Relaxed surfaces of SiBCuS4 (I-4)

Miller indices refer to the conventional cell with roughly a = 4.7 Å, c = 10.6 Å. A slab's termination, or an adsorbate's site, needn't be the most stable one. Unless it was free, the lattice is the bulk crystal's, which may come from another functional.

A (103) slab (4 B, 4 Cu, 16 S and 4 Si atoms), relaxed in r2SCAN+rVV10 with the first 12 atoms held:
28
Lattice="4.6813 0 0 -2.3407 8.797 0 0 0 24.4841" pbc="T T F"
B 2.341 4.515 10.18
S 1.199 6.071 10.541
Cu 2.341 7.98 10.885
S 3.365 0.952 11.335
Si 0 2.647 11.59
S 3.482 4.436 11.774
S -1.024 7.927 12.71
B 2.341 0.779 13
S 1.199 2.334 13.361
Cu 2.341 4.243 13.705
S 1.024 6.012 14.155
Si 2.341 7.707 14.41
S 1.184 6.721 7.058
S 3.792 1.011 7.18
B 2.051 8.263 7.729
Cu -0.211 2.7 8.335
S 3.343 4.663 8.514
Si -0.026 6.378 8.751
S -1.178 8.217 8.961
S 1.329 2.853 9.916
S 3.501 0.702 14.59
S -0.947 4.143 15.508
B -0.01 5.879 15.809
S -1.193 7.383 16.22
Cu 2.148 0.596 16.322
Si 2.094 3.926 16.836
S 0.982 5.601 17.442
S 1.61 2.175 17.698

A (110) slab (8 B, 8 Cu, 32 S and 8 Si atoms), relaxed in r2SCAN+rVV10:
56
Lattice="6.6204 0 0 0 10.5979 0 0 0 27.3808" pbc="T T F"
S 2.613 9.111 7.427
S 4.968 3.958 7.627
S 1.406 5.14 7.664
Cu 2.03 7.138 7.9
S 4.491 0.713 8.199
S 1.164 1.749 8.285
Si 3.505 5.193 8.599
S 5.182 6.691 8.619
B 6.189 5.041 8.68
B 3.466 9.885 8.759
Si 6.353 0.607 9.084
Cu 1.598 2.717 10.3
S 6.444 4.164 10.398
Cu 5.133 8.054 10.369
S 3.289 4.249 10.531
S 3.228 9.278 10.487
S 0.113 9.645 10.485
S 5.146 1.408 11.889
S 1.711 6.723 11.878
B 3.248 5.478 11.997
Si 6.56 5.482 12.037
Si 3.389 0.144 12.061
B 0.077 0.165 12.075
S 1.621 1.381 12.071
S 4.797 6.701 12.14
S 3.182 4.265 13.527
S 6.577 9.561 13.564
Cu 4.931 2.798 13.687
Cu 1.689 8.097 13.694
S 0.043 4.262 13.816
S 3.438 9.564 13.854
S 1.823 1.402 15.24
Si 0.061 0.183 15.344
Si 3.231 5.443 15.319
B 6.543 5.464 15.306
S 5 6.68 15.309
B 3.373 0.179 15.384
S 4.909 1.424 15.503
S 1.474 6.707 15.492
S 3.331 9.548 16.849
S 3.392 3.979 16.894
S 6.507 4.346 16.896
Cu 1.487 2.755 17.011
S 0.176 9.463 16.983
Cu 5.022 8.016 17.081
Si 0.267 5.906 18.297
B 3.155 4.586 18.621
B 0.432 10.34 18.701
S 1.438 1.392 18.762
Si 3.116 10.492 18.782
S 5.456 7.048 19.096
S 2.129 6.012 19.182
Cu 4.591 1.839 19.48
S 5.215 10.439 19.717
S 1.652 9.257 19.754
S 4.008 3.813 19.954

A (102) slab (6 B, 6 Cu, 24 S and 6 Si atoms), relaxed in r2SCAN+rVV10 with the first 14 atoms held:
42
Lattice="4.6813 0 0 0 14.1412 0 0 0 23.1748" pbc="T T F"
S 3.482 12.831 10.578
S 3.657 2.298 10.799
B 0 3.971 10.754
S 3.54 5.567 10.798
Cu 0 7.507 10.754
S 3.365 9.33 10.842
Si 0 11.042 10.754
S 1.141 4.211 12.333
Si 2.341 2.422 12.508
B 2.341 9.492 12.508
Cu 2.341 13.027 12.508
S 1.024 0.71 12.596
S 1.317 7.819 12.553
S 1.199 11.088 12.552
S 3.805 1.969 6.807
S 3.757 8.66 6.801
S 3.56 5.603 7.247
S 3.219 12.573 7.363
Cu 4.358 10.602 7.546
B 4.403 7.251 7.625
Si 4.208 0.295 7.821
Cu 2.605 1.946 8.782
S 1.177 7.405 8.829
Si 2.337 5.553 8.971
S 1.281 10.93 9.039
B 2.241 12.581 9.044
S 1.235 0.14 9.114
S 1.072 3.806 9.052
S 3.47 9.734 14.079
B 4.664 0.895 14.248
Si 4.625 7.927 14.219
S 3.539 2.456 14.327
S 3.408 6.163 14.269
S 3.729 13.261 14.295
Cu 0.145 4.395 14.415
B 2.027 6.183 15.541
Si 2.066 13.293 15.62
Cu 2.038 9.816 15.762
S 0.996 0.929 15.895
S 1.079 7.811 16.053
S 1.523 4.661 16.198
S 1.53 11.702 16.728

A (103) slab (6 B, 6 Cu, 24 S and 6 Si atoms), relaxed in r2SCAN+rVV10 with the first 14 atoms held:
42
Lattice="4.6813 0 0 -2.3407 8.797 0 0 0 30.1238" pbc="T T F"
S -1.024 7.927 12.71
B 2.341 0.779 13
S 1.199 2.334 13.361
Cu 2.341 4.243 13.705
S 1.024 6.012 14.155
Si 2.341 7.707 14.41
S 3.482 0.699 14.594
S -1.024 4.19 15.53
B 0 5.839 15.82
S -1.141 7.394 16.18
Cu 2.341 0.506 16.525
S 1.024 2.275 16.975
Si 2.341 3.971 17.23
S 1.141 5.759 17.414
S 1.18 6.734 7.053
S 3.79 1.023 7.176
B 2.046 8.274 7.727
Cu -0.232 2.722 8.334
S 3.326 4.681 8.498
Si -0.037 6.389 8.743
S -1.185 8.229 8.956
S 1.327 2.858 9.899
B 2.313 4.539 10.162
S 1.177 6.07 10.537
Cu 2.342 7.961 10.877
S 3.371 0.943 11.347
Si -0.005 2.653 11.58
S 3.478 4.439 11.77
S 3.677 0.453 18.339
B 0.019 2.102 18.619
S 3.548 3.641 19.005
Cu 0.015 5.519 19.416
S -1.294 7.346 19.769
Si 2.359 0.239 20.021
S 1.17 2.023 20.212
S 1.445 5.467 21.155
B 2.355 7.218 21.436
S 1.163 8.715 21.831
Cu -0.185 1.931 21.946
Si -0.27 5.252 22.405
S -1.327 6.952 23.057
S -0.72 3.513 23.318

A (102) slab (9 B, 9 Cu, 36 S and 9 Si atoms), relaxed in r2SCAN+rVV10 with the first 21 atoms held:
63
Lattice="4.6813 0 0 0 14.1412 0 0 0 28.4373" pbc="T T F"
S 1.141 4.211 12.333
Si 2.341 2.422 12.508
B 2.341 9.492 12.508
Cu 2.341 13.027 12.508
S 1.024 0.71 12.596
S 1.317 7.819 12.553
S 1.199 11.088 12.552
S 3.482 9.732 14.087
B 0 0.872 14.263
S 3.54 2.468 14.306
Cu 0 4.407 14.263
Si 0 7.942 14.263
S 3.657 13.34 14.307
S 3.365 6.23 14.351
S 1.141 1.112 15.841
B 2.341 6.393 16.017
Cu 2.341 9.928 16.017
Si 2.341 13.463 16.017
S 1.317 4.719 16.061
S 1.199 7.989 16.06
S 1.024 11.751 16.105
S 3.805 1.938 6.808
S 3.775 8.643 6.779
S 3.582 5.587 7.223
S 3.192 12.546 7.366
Cu 4.345 10.589 7.542
B 4.422 7.238 7.603
Si 4.195 0.26 7.824
Cu 2.602 1.917 8.779
S 1.196 7.394 8.813
Si 2.362 5.544 8.946
S 1.097 3.791 9.035
S 1.22 0.12 9.119
S 1.247 10.911 9.057
B 2.218 12.554 9.055
S 3.449 12.815 10.581
B 0.04 3.968 10.715
Cu 0.021 7.504 10.741
S 3.664 2.307 10.786
S 3.582 5.552 10.761
S 3.348 9.317 10.842
Si 4.65 11.019 10.783
S 3.465 6.619 17.623
B 4.675 11.909 17.75
Cu 0.009 1.276 17.846
S 3.412 3.145 17.842
Si 0.031 4.875 17.793
S 3.659 10.245 17.805
S 3.531 13.499 17.813
S 1.12 12.148 19.33
B 2.364 3.325 19.493
S 1.067 8.581 19.523
Si 2.28 10.349 19.473
S 1.444 1.541 19.555
S 1.228 4.88 19.609
Cu 2.496 6.831 19.725
Si 4.432 1.559 20.841
B 4.366 8.6 20.801
Cu 4.376 12.223 21.019
S 3.377 3.345 21.139
S 3.414 10.224 21.307
S 3.892 7.079 21.483
S 3.898 14.123 21.972
